Relaxed structures from a DFT study of Bi on Mo's site at the 1/2⟨111⟩ edge dislocation in Mo (Im-3m)

They can include metastable forms and reference structures, such as a clean host or a free molecule. Learned potentials proposed many of the starting structures, and made any amorphous part.

The defect in the dipole's cell (BiMo608), relaxed in PBEsol with the first 427 atoms held:
609
Lattice="39.4671 0 0 0.48 30.9928 -2.5555 0 0 7.6665" pbc="T T T"
Mo 0.737 15.525 -1.279
Mo 3.352 15.666 -1.283
Mo 16.553 15.688 -1.271
Mo 5.978 15.79 -1.285
Mo 13.926 15.808 -1.269
Mo 8.623 15.868 -1.281
Mo 11.278 15.875 -1.274
Mo 29.684 19.533 -1.282
Mo 27.104 19.623 -1.289
Mo 32.266 19.604 -1.273
Mo 24.531 19.795 -1.278
Mo 34.839 19.768 -1.281
Mo 37.435 19.928 -1.289
Mo 21.933 19.953 -1.27
Mo 0.596 20.058 -1.292
Mo 19.305 20.083 -1.265
Mo 3.249 20.169 -1.292
Mo 16.651 20.191 -1.264
Mo 5.921 20.255 -1.288
Mo 8.605 20.305 -1.281
Mo 11.294 20.31 -1.274
Mo 13.979 20.27 -1.267
Mo 27.971 24.166 -1.327
Mo 25.057 24.304 -1.307
Mo 22.265 24.427 -1.293
Mo 37.087 24.398 -1.264
Mo 19.516 24.539 -1.283
Mo 39.84 24.508 -1.276
Mo 3.116 24.606 -1.279
Mo 16.776 24.633 -1.279
Mo 5.853 24.684 -1.278
Mo 8.585 24.732 -1.278
Mo 11.314 24.739 -1.277
Mo 14.043 24.704 -1.277
Mo 28.253 28.445 -1.284
Mo 31.094 28.434 -1.273
Mo 33.944 28.545 -1.273
Mo 25.401 28.574 -1.285
Mo 22.545 28.731 -1.287
Mo 36.798 28.696 -1.271
Mo 39.632 28.833 -1.274
Mo 19.711 28.874 -1.284
Mo 2.982 28.958 -1.275
Mo 16.897 29.002 -1.282
Mo 5.782 29.067 -1.276
Mo 8.563 29.141 -1.276
Mo 14.105 29.103 -1.283
Mo 11.332 29.156 -1.281
Mo 31.349 24.154 -1.236
Mo 34.287 24.279 -1.249
Mo 7.921 9.15 -0.061
Mo 0.536 0.027 -0.001
Mo 17.433 0.123 -0.001
Mo 3.369 0.162 -0.002
Mo 6.193 0.287 -0.003
Mo 14.602 0.259 -0.001
Mo 8.998 0.365 -0.001
Mo 11.792 0.355 -0.001
Mo 37.024 4.211 -0.005
Mo 0.342 4.321 -0.009
Mo 3.151 4.448 -0.015
Mo 6.005 4.602 -0.018
Mo 14.806 4.567 0.015
Mo 11.882 4.737 0
Mo 8.942 4.756 -0.001
Mo 36.887 8.604 0.007
Mo 39.581 8.703 0.005
Mo 2.783 8.817 0
Mo 5.402 8.957 -0.021
Mo 10.372 9.237 0.008
Mo 36.768 13.08 0.011
Mo 39.395 13.207 0.009
Mo 2.541 13.349 0.006
Mo 5.145 13.5 0.004
Mo 7.76 13.626 0.002
Mo 13.021 13.609 -0.001
Mo 10.391 13.67 0
Mo 34.056 17.456 -0.006
Mo 36.662 17.604 -0.008
Mo 39.271 17.75 -0.011
Mo 2.426 17.883 -0.013
Mo 18.353 17.864 0.012
Mo 5.066 17.995 -0.012
Mo 15.719 17.981 0.014
Mo 7.724 18.072 -0.007
Mo 10.396 18.096 0.002
Mo 13.065 18.064 0.01
Mo 28.889 21.777 -0.039
Mo 31.322 21.8 0.047
Mo 26.404 21.953 -0.046
Mo 33.816 21.99 0.031
Mo 23.836 22.123 -0.01
Mo 36.407 22.143 0.001
Mo 21.19 22.253 0.002
Mo 39.064 22.264 -0.007
Mo 2.286 22.367 -0.008
Mo 15.813 22.448 0.007
Mo 18.508 22.36 0.006
Mo 4.986 22.452 -0.007
Mo 7.693 22.509 -0.004
Mo 10.401 22.529 0.001
Mo 13.109 22.507 0.004
Mo 30.154 26.221 -0.002
Mo 27.205 26.314 -0.014
Mo 33.105 26.345 0.016
Mo 24.314 26.489 -0.017
Mo 35.979 26.508 0.014
Mo 21.483 26.634 -0.013
Mo 38.8 26.642 0.008
Mo 2.124 26.756 0.004
Mo 18.688 26.756 -0.007
Mo 4.898 26.854 0.002
Mo 7.657 26.924 0.001
Mo 10.407 26.95 0
Mo 13.156 26.926 -0.003
Mo 15.914 26.857 -0.004
Mo 32.944 30.681 0
Mo 35.763 30.797 -0.001
Mo 38.594 30.931 -0.001
Mo 12.836 9.119 0.058
Mo 4.847 6.682 1.25
Mo 7.726 6.818 1.226
Mo 26.007 24.257 1.242
Mo 36.157 2.006 1.274
Mo 38.969 2.127 1.272
Mo 2.33 2.26 1.269
Mo 5.179 2.408 1.269
Mo 8.033 2.543 1.271
Mo 13.721 2.477 1.281
Mo 10.875 2.571 1.279
Mo 36.044 6.367 1.277
Mo 38.785 6.46 1.275
Mo 2.066 6.567 1.267
Mo 14.068 6.742 1.31
Mo 11.056 6.852 1.3
Mo 35.934 10.801 1.29
Mo 38.594 10.906 1.29
Mo 1.764 11.03 1.288
Mo 4.369 11.178 1.281
Mo 6.945 11.353 1.271
Mo 12.107 11.42 1.286
Mo 9.524 11.462 1.274
Mo 35.846 15.293 1.283
Mo 38.463 15.43 1.279
Mo 1.608 15.573 1.275
Mo 4.225 15.71 1.271
Mo 6.857 15.822 1.271
Mo 14.804 15.772 1.287
Mo 9.509 15.879 1.276
Mo 12.163 15.86 1.284
Mo 30.546 19.54 1.279
Mo 27.963 19.579 1.267
Mo 25.39 19.734 1.272
Mo 33.125 19.651 1.282
Mo 35.701 19.825 1.271
Mo 22.803 19.905 1.283
Mo 20.184 20.042 1.288
Mo 38.308 19.973 1.265
Mo 1.477 20.097 1.264
Mo 4.138 20.201 1.263
Mo 14.872 20.248 1.29
Mo 17.538 20.157 1.291
Mo 6.814 20.276 1.27
Mo 9.502 20.311 1.276
Mo 12.19 20.302 1.284
Mo 29.027 24.149 1.255
Mo 32.351 24.185 1.327
Mo 35.228 24.321 1.302
Mo 23.188 24.387 1.257
Mo 38.007 24.436 1.286
Mo 1.288 24.542 1.279
Mo 20.43 24.503 1.27
Mo 4.029 24.635 1.277
Mo 17.689 24.604 1.276
Mo 6.765 24.704 1.276
Mo 9.495 24.739 1.278
Mo 12.223 24.732 1.278
Mo 14.953 24.684 1.278
Mo 29.2 28.429 1.274
Mo 26.354 28.522 1.272
Mo 32.042 28.46 1.282
Mo 34.896 28.595 1.284
Mo 23.495 28.68 1.269
Mo 37.745 28.743 1.284
Mo 20.653 28.828 1.27
Mo 1.106 28.876 1.282
Mo 3.917 28.997 1.28
Mo 17.833 28.961 1.272
Mo 6.712 29.097 1.28
Mo 12.255 29.145 1.275
Mo 15.033 29.074 1.272
Mo 9.486 29.154 1.278
Mo 37.95 4.246 2.55
Mo 1.275 4.361 2.545
Mo 4.096 4.495 2.539
Mo 6.971 4.659 2.537
Mo 6.254 9.014 2.521
Mo 8.748 9.203 2.507
Mo 34.926 17.504 2.549
Mo 37.531 17.654 2.547
Mo 0.676 17.796 2.544
Mo 3.303 17.923 2.542
Mo 5.95 18.025 2.544
Mo 29.695 21.763 2.547
Mo 27.233 21.879 2.495
Mo 24.703 22.072 2.538
Mo 0.491 22.3 2.548
Mo 3.185 22.398 2.547
Mo 5.887 22.475 2.549
Mo 25.269 26.432 2.539
Mo 22.421 26.589 2.541
Mo 19.617 26.718 2.547
Mo 1.48 0.072 2.554
Mo 4.312 0.206 2.554
Mo 15.544 0.216 2.554
Mo 7.13 0.321 2.553
Mo 12.727 0.331 2.556
Mo 9.93 0.373 2.554
Mo 35.176 4.148 2.552
Mo 12.871 4.684 2.567
Mo 9.923 4.78 2.555
Mo 37.787 8.635 2.562
Mo 1.008 8.739 2.56
Mo 3.665 8.86 2.552
Mo 13.665 9.045 2.599
Mo 11.18 9.222 2.593
Mo 37.646 13.12 2.566
Mo 0.801 13.253 2.564
Mo 3.409 13.399 2.561
Mo 6.015 13.547 2.559
Mo 13.892 13.569 2.553
Mo 8.635 13.652 2.557
Mo 11.269 13.661 2.556
Mo 32.312 17.377 2.552
Mo 19.227 17.82 2.566
Mo 16.6 17.945 2.569
Mo 13.952 18.041 2.567
Mo 8.614 18.086 2.55
Mo 11.287 18.092 2.56
Mo 32.148 21.854 2.614
Mo 34.668 22.046 2.574
Mo 22.076 22.214 2.556
Mo 37.289 22.186 2.553
Mo 19.405 22.326 2.561
Mo 16.712 22.421 2.562
Mo 8.596 22.52 2.553
Mo 11.304 22.526 2.557
Mo 14.012 22.491 2.56
Mo 31.135 26.246 2.554
Mo 28.195 26.261 2.554
Mo 34.071 26.401 2.572
Mo 36.924 26.555 2.568
Mo 39.732 26.682 2.562
Mo 3.05 26.791 2.558
Mo 16.837 26.826 2.55
Mo 5.819 26.882 2.557
Mo 8.574 26.938 2.556
Mo 11.323 26.948 2.554
Mo 14.074 26.907 2.552
Mo 33.881 30.716 2.556
Mo 36.706 30.841 2.555
Mo 39.539 30.976 2.555
Mo 34.292 1.935 3.829
Mo 37.092 2.045 3.829
Mo 0.443 2.17 3.827
Mo 3.277 2.308 3.824
Mo 14.674 2.425 3.839
Mo 6.132 2.458 3.825
Mo 8.98 2.568 3.826
Mo 11.822 2.555 3.837
Mo 36.957 6.397 3.832
Mo 0.233 6.494 3.828
Mo 2.987 6.605 3.816
Mo 5.788 6.724 3.801
Mo 8.73 6.847 3.791
Mo 36.823 10.834 3.845
Mo 39.476 10.945 3.845
Mo 2.636 11.076 3.842
Mo 5.231 11.236 3.833
Mo 7.805 11.399 3.826
Mo 12.967 11.376 3.841
Mo 10.387 11.468 3.835
Mo 34.094 15.213 3.839
Mo 36.719 15.337 3.837
Mo 39.334 15.478 3.833
Mo 2.48 15.62 3.828
Mo 15.679 15.732 3.841
Mo 5.101 15.752 3.825
Mo 7.739 15.848 3.828
Mo 13.045 15.837 3.841
Mo 10.394 15.881 3.835
Mo 28.822 19.548 3.825
Mo 31.406 19.565 3.838
Mo 26.245 19.673 3.825
Mo 33.982 19.707 3.835
Mo 23.668 19.852 3.836
Mo 36.566 19.879 3.825
Mo 21.06 19.999 3.843
Mo 39.184 20.016 3.82
Mo 2.362 20.134 3.819
Mo 18.423 20.121 3.846
Mo 5.028 20.23 3.821
Mo 15.762 20.221 3.846
Mo 7.709 20.293 3.827
Mo 10.398 20.313 3.834
Mo 13.085 20.288 3.841
Mo 30.25 24.149 3.846
Mo 26.979 24.205 3.786
Mo 24.119 24.346 3.808
Mo 21.346 24.466 3.824
Mo 38.925 24.473 3.838
Mo 2.202 24.575 3.833
Mo 18.602 24.572 3.83
Mo 4.942 24.661 3.832
Mo 7.675 24.72 3.832
Mo 10.405 24.741 3.833
Mo 13.133 24.72 3.833
Mo 15.864 24.66 3.832
Mo 30.148 28.426 3.835
Mo 27.305 28.478 3.828
Mo 32.991 28.498 3.837
Mo 24.448 28.627 3.825
Mo 35.848 28.646 3.84
Mo 21.598 28.781 3.825
Mo 38.689 28.789 3.839
Mo 2.045 28.918 3.836
Mo 18.771 28.919 3.827
Mo 4.851 29.034 3.835
Mo 15.964 29.04 3.828
Mo 7.638 29.122 3.835
Mo 13.179 29.128 3.829
Mo 10.409 29.159 3.832
Mo 12.106 6.833 3.881
Mo 33.33 24.232 3.87
Mo 36.161 24.359 3.853
Mo 2.425 0.117 5.11
Mo 5.254 0.248 5.109
Mo 16.488 0.17 5.109
Mo 8.065 0.348 5.109
Mo 13.663 0.298 5.111
Mo 10.86 0.369 5.109
Mo 36.099 4.179 5.106
Mo 38.878 4.283 5.103
Mo 2.211 4.403 5.099
Mo 5.047 4.546 5.093
Mo 13.843 4.626 5.127
Mo 7.948 4.712 5.099
Mo 10.895 4.772 5.108
Mo 38.685 8.668 5.117
Mo 1.898 8.776 5.114
Mo 4.54 8.907 5.101
Mo 7.095 9.082 5.061
Mo 9.574 9.234 5.087
Mo 35.888 13.042 5.121
Mo 38.521 13.163 5.121
Mo 1.672 13.3 5.119
Mo 4.277 13.45 5.115
Mo 14.762 13.523 5.107
Mo 6.886 13.59 5.114
Mo 12.146 13.64 5.111
Mo 9.513 13.667 5.112
Mo 33.185 17.413 5.106
Mo 35.794 17.554 5.105
Mo 38.4 17.703 5.101
Mo 1.55 17.84 5.099
Mo 17.478 17.906 5.124
Mo 4.184 17.96 5.098
Mo 14.837 18.013 5.123
Mo 6.836 18.051 5.101
Mo 9.504 18.094 5.109
Mo 12.177 18.081 5.118
Mo 28.059 21.819 5.053
Mo 30.495 21.768 5.135
Mo 25.558 22.018 5.081
Mo 35.532 22.096 5.119
Mo 22.958 22.17 5.108
Mo 38.174 22.226 5.106
Mo 1.388 22.334 5.103
Mo 20.299 22.291 5.116
Mo 4.085 22.426 5.103
Mo 17.611 22.392 5.118
Mo 6.79 22.494 5.105
Mo 9.499 22.527 5.11
Mo 12.207 22.519 5.113
Mo 14.913 22.471 5.117
Mo 29.181 26.228 5.112
Mo 32.129 26.291 5.121
Mo 26.233 26.372 5.093
Mo 23.365 26.541 5.095
Mo 35.029 26.457 5.126
Mo 37.864 26.6 5.121
Mo 1.196 26.72 5.116
Mo 20.548 26.677 5.101
Mo 3.974 26.824 5.113
Mo 17.761 26.792 5.105
Mo 6.739 26.905 5.112
Mo 9.491 26.947 5.111
Mo 12.239 26.94 5.108
Mo 14.993 26.884 5.107
Mo 32.009 30.654 5.112
Mo 34.821 30.755 5.111
Mo 37.65 30.886 5.111
Mo 12.011 9.179 5.168
Mo 32.975 21.922 5.159
Mo 6.746 6.771 6.35
Mo 35.223 1.969 6.385
Mo 38.03 2.085 6.383
Mo 1.385 2.214 6.382
Mo 4.227 2.357 6.38
Mo 15.628 2.372 6.396
Mo 7.084 2.505 6.384
Mo 12.77 2.521 6.391
Mo 9.927 2.575 6.386
Mo 37.871 6.428 6.387
Mo 1.149 6.53 6.381
Mo 3.913 6.644 6.367
Mo 13.098 6.794 6.433
Mo 9.837 6.851 6.375
Mo 37.71 10.868 6.401
Mo 0.888 10.987 6.401
Mo 3.505 11.125 6.396
Mo 6.089 11.297 6.385
Mo 13.826 11.325 6.396
Mo 8.665 11.438 6.381
Mo 11.248 11.452 6.396
Mo 34.971 15.251 6.394
Mo 37.592 15.383 6.391
Mo 19.163 15.551 -1.276
Mo 26.008 4.074 0.009
Mo 28.75 4.053 -0.001
Mo 31.506 4.058 -0.002
Mo 34.257 4.119 -0.004
Mo 23.23 4.158 0.008
Mo 20.452 4.276 0.007
Mo 17.65 4.408 0.012
Mo 28.785 8.474 0.016
Mo 31.486 8.482 -0.001
Mo 34.189 8.527 0.005
Mo 23.347 8.58 -0.009
Mo 20.653 8.674 -0.002
Mo 17.991 8.785 -0.006
Mo 15.363 8.926 0.018
Mo 28.784 12.908 -0.008
Mo 31.463 12.921 0.004
Mo 26.126 12.977 -0.008
Mo 34.124 12.979 0.009
Mo 23.467 13.067 -0.015
Mo 20.839 13.185 -0.013
Mo 18.229 13.323 -0.009
Mo 15.629 13.475 -0.004
Mo 28.804 17.341 -0.001
Mo 26.178 17.437 -0.001
Mo 31.438 17.352 -0.003
Mo 23.573 17.579 0.002
Mo 20.967 17.733 0.006
Mo 30.149 30.623 0
Mo 27.349 30.664 -0.002
Mo 24.531 30.777 0.001
Mo 21.695 30.922 -0.002
Mo 26.105 8.505 0.071
Mo 27.827 1.841 1.276
Mo 30.592 1.845 1.276
Mo 25.04 1.922 1.282
Mo 33.366 1.903 1.274
Mo 22.233 2.025 1.286
Mo 19.417 2.168 1.285
Mo 16.576 2.317 1.284
Mo 25.121 6.292 1.279
Mo 27.87 6.254 1.276
Mo 30.587 6.259 1.275
Mo 33.314 6.297 1.276
Mo 22.366 6.384 1.28
Mo 19.635 6.493 1.284
Mo 16.881 6.611 1.296
Mo 27.899 10.712 1.269
Mo 30.579 10.694 1.275
Mo 33.263 10.728 1.284
Mo 25.2 10.776 1.263
Mo 22.517 10.858 1.262
Mo 19.879 10.96 1.266
Mo 17.263 11.096 1.27
Mo 14.679 11.265 1.281
Mo 30.567 15.125 1.277
Mo 25.269 15.23 1.266
Mo 27.916 15.153 1.267
Mo 33.217 15.183 1.283
Mo 22.642 15.369 1.272
Mo 20.033 15.502 1.277
Mo 17.423 15.645 1.283
Mo 26.977 8.493 2.55
Mo 29.687 8.472 2.548
Mo 21.549 8.641 2.529
Mo 24.217 8.555 2.473
Mo 24.346 13.038 2.533
Mo 27.013 12.95 2.541
Mo 21.719 13.134 2.542
Mo 19.097 13.276 2.545
Mo 18.376 0.073 2.554
Mo 29.673 4.044 2.554
Mo 24.153 4.126 2.554
Mo 26.925 4.059 2.554
Mo 32.421 4.075 2.553
Mo 21.388 4.244 2.563
Mo 18.584 4.36 2.565
Mo 15.76 4.51 2.571
Mo 32.385 8.493 2.561
Mo 35.093 8.55 2.559
Mo 18.874 8.746 2.552
Mo 16.232 8.875 2.562
Mo 29.682 12.911 2.553
Mo 32.352 12.933 2.561
Mo 35.008 13.009 2.566
Mo 16.496 13.423 2.55
Mo 29.684 17.336 2.554
Mo 27.052 17.393 2.554
Mo 24.441 17.531 2.558
Mo 21.838 17.68 2.56
Mo 28.284 30.641 2.555
Mo 31.076 30.635 2.557
Mo 25.473 30.736 2.554
Mo 22.64 30.872 2.555
Mo 28.745 1.841 3.833
Mo 25.972 1.889 3.836
Mo 31.515 1.857 3.83
Mo 23.173 1.99 3.838
Mo 20.356 2.12 3.84
Mo 17.527 2.266 3.84
Mo 26.067 6.215 3.793
Mo 28.781 6.25 3.826
Mo 31.496 6.268 3.834
Mo 34.224 6.317 3.832
Mo 23.282 6.351 3.828
Mo 20.539 6.45 3.83
Mo 17.804 6.573 3.848
Mo 28.797 10.702 3.822
Mo 31.474 10.699 3.837
Mo 34.156 10.749 3.841
Mo 23.405 10.83 3.809
Mo 26.12 10.807 3.779
Mo 20.751 10.929 3.814
Mo 18.132 11.045 3.825
Mo 15.536 11.206 3.83
Mo 28.795 15.129 3.827
Mo 31.452 15.138 3.834
Mo 26.147 15.199 3.822
Mo 23.516 15.318 3.823
Mo 20.9 15.457 3.831
Mo 18.293 15.597 3.837
Mo 15.011 6.693 3.859
Mo 19.323 0.026 5.108
Mo 27.848 4.043 5.116
Mo 30.589 4.049 5.11
Mo 25.081 4.088 5.114
Mo 33.34 4.096 5.108
Mo 22.301 4.193 5.113
Mo 19.52 4.317 5.119
Mo 16.706 4.457 5.125
Bi 25.163 8.524 5.105
Mo 27.968 8.481 5.119
Mo 30.591 8.474 5.112
Mo 33.297 8.509 5.114
Mo 22.362 8.613 5.091
Mo 35.987 8.576 5.118
Mo 19.757 8.708 5.102
Mo 17.099 8.828 5.113
Mo 14.512 8.982 5.138
Mo 27.905 12.935 5.105
Mo 30.573 12.912 5.112
Mo 25.234 13.014 5.095
Mo 33.239 12.953 5.119
Mo 22.583 13.113 5.093
Mo 19.966 13.229 5.099
Mo 17.361 13.373 5.104
Mo 30.559 17.336 5.11
Mo 27.927 17.363 5.11
Mo 25.309 17.479 5.112
Mo 22.705 17.631 5.115
Mo 20.099 17.774 5.119
Mo 29.215 30.63 5.113
Mo 26.411 30.694 5.109
Mo 23.585 30.825 5.111
Mo 20.746 30.966 5.109
Mo 29.672 1.836 6.387
Mo 26.899 1.864 6.391
Mo 32.439 1.878 6.385
Mo 24.109 1.952 6.393
Mo 21.301 2.077 6.394
Mo 18.473 2.215 6.396
Mo 29.689 6.248 6.394
Mo 24.175 6.261 6.432
Mo 26.959 6.26 6.396
Mo 32.403 6.282 6.386
Mo 35.137 6.339 6.389
Mo 21.451 6.418 6.396
Mo 18.721 6.532 6.395
Mo 15.951 6.652 6.412
Mo 26.999 10.727 6.385
Mo 29.69 10.7 6.392
Mo 32.368 10.709 6.391
Mo 35.049 10.775 6.4
Mo 21.63 10.89 6.378
Mo 24.281 10.858 6.41
Mo 19.004 11.002 6.375
Mo 16.398 11.148 6.385
Mo 29.684 15.125 6.384
Mo 27.03 15.17 6.379
Mo 32.335 15.156 6.393
Mo 24.391 15.275 6.379
Mo 21.774 15.406 6.384

The defect in the perfect supercell (BiMo215), relaxed in PBEsol with the first 40 atoms held:
216
Lattice="21.6841 0 0 10.8421 19.9182 3.8332 0 0 7.6665" pbc="T T T"
Mo 13.553 0 0
Mo 14.456 0 2.556
Mo 14.456 8.853 2.556
Mo 9.035 13.279 2.556
Mo 11.746 13.279 2.556
Mo 14.456 13.279 2.556
Mo 17.167 13.279 2.556
Mo 13.553 2.213 3.833
Mo 13.553 6.639 3.833
Mo 13.553 11.066 3.833
Mo 21.684 15.492 3.833
Mo 24.395 15.492 3.833
Mo 27.105 15.492 3.833
Mo 12.649 0 5.111
Mo 12.649 8.853 5.111
Mo 9.939 13.279 5.111
Mo 12.649 13.279 5.111
Mo 15.36 13.279 5.111
Mo 18.07 13.279 5.111
Mo 23.491 17.705 5.111
Mo 26.202 17.705 5.111
Mo 11.746 11.066 6.389
Mo 14.456 11.066 6.389
Mo 19.877 15.492 6.389
Mo 22.588 15.492 6.389
Mo 25.298 15.492 6.389
Mo 28.009 15.492 6.389
Mo 13.553 8.853 7.667
Mo 10.842 13.279 7.667
Mo 13.553 13.279 7.667
Mo 16.263 13.279 7.667
Mo 24.395 17.705 7.667
Mo 12.649 11.066 8.944
Mo 15.36 11.066 8.944
Mo 20.781 15.492 8.944
Mo 23.491 15.492 8.944
Mo 26.202 15.492 8.944
Mo 28.912 15.492 8.944
Mo 22.588 17.705 10.222
Mo 25.298 17.705 10.222
Mo 16.26 -0.001 -0.001
Mo 1.775 2.132 1.321
Mo 4.531 2.199 1.285
Mo 7.247 2.199 1.286
Mo 9.943 2.214 1.276
Mo 12.653 2.211 1.279
Mo 15.355 2.212 1.279
Mo 18.062 2.211 1.276
Mo 20.76 2.201 1.283
Mo 12.653 6.642 1.279
Mo 15.356 6.642 1.279
Mo 4.532 6.658 1.284
Mo 7.246 6.65 1.285
Mo 20.759 6.65 1.282
Mo 23.46 6.717 1.321
Mo 6.324 0.001 2.556
Mo 11.747 -0.001 2.555
Mo 3.658 4.425 2.636
Mo 6.34 4.428 2.574
Mo 9.042 4.425 2.556
Mo 11.749 4.426 2.556
Mo 14.453 4.426 2.556
Mo 17.163 4.427 2.554
Mo 19.861 4.427 2.561
Mo 22.571 4.426 2.556
Mo 6.324 8.852 2.554
Mo 9.041 8.858 2.557
Mo 11.748 8.854 2.555
Mo 17.163 8.856 2.556
Mo 19.872 8.861 2.554
Mo 22.58 8.867 2.558
Mo 25.305 8.871 2.562
Mo 28.009 13.279 2.557
Mo 2.709 2.187 3.835
Mo 5.441 2.198 3.834
Mo 8.14 2.209 3.832
Mo 10.848 2.212 3.834
Mo 16.259 2.212 3.834
Mo 18.966 2.209 3.835
Mo 21.665 2.199 3.834
Mo 8.14 6.644 3.833
Mo 10.847 6.641 3.833
Mo 16.258 6.641 3.833
Mo 18.966 6.644 3.835
Mo 5.44 6.654 3.834
Mo 21.664 6.655 3.834
Mo 24.396 6.665 3.834
Mo 8.135 11.068 3.833
Mo 10.844 11.066 3.834
Mo 16.26 11.067 3.833
Mo 18.971 11.069 3.833
Mo 21.678 11.08 3.837
Mo 24.394 11.068 3.833
Mo 27.111 11.078 3.831
Mo 10.841 15.488 3.834
Mo 13.554 15.489 3.834
Mo 16.265 15.488 3.835
Mo 18.974 15.491 3.836
Mo 29.815 15.491 3.832
Mo 13.553 19.892 3.835
Mo 16.275 19.903 3.84
Mo 18.98 19.913 3.834
Mo 21.688 19.916 3.834
Mo 29.81 19.913 3.833
Mo 32.514 19.902 3.831
Mo 23.447 4.427 5.032
Mo 15.358 -0.001 5.112
Mo 20.781 0.001 5.114
Mo 4.534 4.428 5.113
Mo 7.245 4.426 5.107
Mo 9.942 4.426 5.114
Mo 12.653 4.426 5.111
Mo 15.356 4.426 5.111
Mo 18.064 4.428 5.112
Mo 20.765 4.425 5.094
Mo 7.235 8.86 5.112
Mo 9.944 8.856 5.111
Mo 15.359 8.853 5.112
Mo 18.064 8.859 5.108
Mo 20.782 8.852 5.111
Mo 23.483 8.872 5.104
Mo 26.21 8.868 5.109
Mo 7.231 13.282 5.112
Mo 20.78 13.279 5.11
Mo 23.492 13.286 5.111
Mo 26.202 13.282 5.111
Mo 9.937 17.7 5.112
Mo 12.648 17.699 5.113
Mo 15.363 17.699 5.111
Mo 18.076 17.701 5.111
Mo 20.783 17.702 5.112
Mo 28.909 17.702 5.111
Mo 3.645 2.136 6.347
Mo 25.33 6.721 6.347
Mo 6.347 2.203 6.385
Mo 9.042 2.21 6.39
Mo 11.75 2.211 6.388
Mo 14.453 2.211 6.388
Mo 17.162 2.213 6.391
Mo 19.859 2.203 6.383
Mo 22.573 2.195 6.384
Mo 9.043 6.642 6.391
Mo 11.75 6.641 6.388
Mo 14.453 6.642 6.388
Mo 17.163 6.639 6.391
Mo 6.346 6.652 6.385
Mo 19.858 6.654 6.382
Mo 22.575 6.654 6.382
Mo 6.327 11.071 6.388
Mo 9.039 11.069 6.389
Mo 17.164 11.069 6.388
Mo 19.871 11.07 6.389
Mo 22.584 11.072 6.39
Mo 25.299 11.072 6.388
Mo 9.033 15.489 6.388
Mo 11.745 15.489 6.389
Mo 14.455 15.485 6.389
Mo 17.167 15.492 6.39
Mo 11.738 19.903 6.392
Mo 14.465 19.9 6.397
Mo 19.884 19.912 6.392
Mo 28.004 19.915 6.389
Mo 30.713 19.911 6.389
Bi 2.711 4.426 7.667
Mo 5.523 4.426 7.678
Mo 8.148 4.427 7.67
Mo 10.854 4.426 7.667
Mo 13.553 4.426 7.667
Mo 16.251 4.427 7.667
Mo 18.957 4.426 7.664
Mo 21.582 4.427 7.657
Mo 5.434 8.869 7.67
Mo 8.138 8.858 7.667
Mo 10.846 8.854 7.668
Mo 16.26 8.855 7.666
Mo 18.967 8.858 7.666
Mo 21.673 8.868 7.661
Mo 24.395 8.879 7.667
Mo 8.132 13.28 7.668
Mo 18.973 13.28 7.664
Mo 21.683 13.283 7.665
Mo 24.394 13.282 7.666
Mo 27.107 13.283 7.666
Mo 10.836 17.692 7.67
Mo 13.553 17.703 7.668
Mo 16.269 17.691 7.663
Mo 18.977 17.702 7.667
Mo 21.687 17.704 7.667
Mo 27.103 17.704 7.665
Mo 29.813 17.703 7.667
Mo 9.944 6.64 8.943
Mo 18.064 6.643 8.944
Mo 7.234 11.071 8.944
Mo 9.942 11.068 8.945
Mo 18.067 11.069 8.945
Mo 20.779 11.069 8.945
Mo 23.489 11.073 8.945
Mo 26.205 11.073 8.944
Mo 9.938 15.491 8.944
Mo 12.65 15.485 8.947
Mo 15.361 15.489 8.945
Mo 18.073 15.488 8.946
Mo 12.642 19.9 8.939
Mo 15.367 19.904 8.943
Mo 18.076 19.91 8.946
Mo 20.785 19.915 8.944
Mo 28.907 19.913 8.943
Mo 19.875 13.283 10.22
Mo 22.586 13.282 10.222
Mo 25.298 13.286 10.22
Mo 11.743 17.698 10.223
Mo 14.458 17.698 10.222
Mo 17.169 17.702 10.222
Mo 19.881 17.702 10.222
Mo 28.006 17.703 10.221
Mo 30.714 17.7 10.223
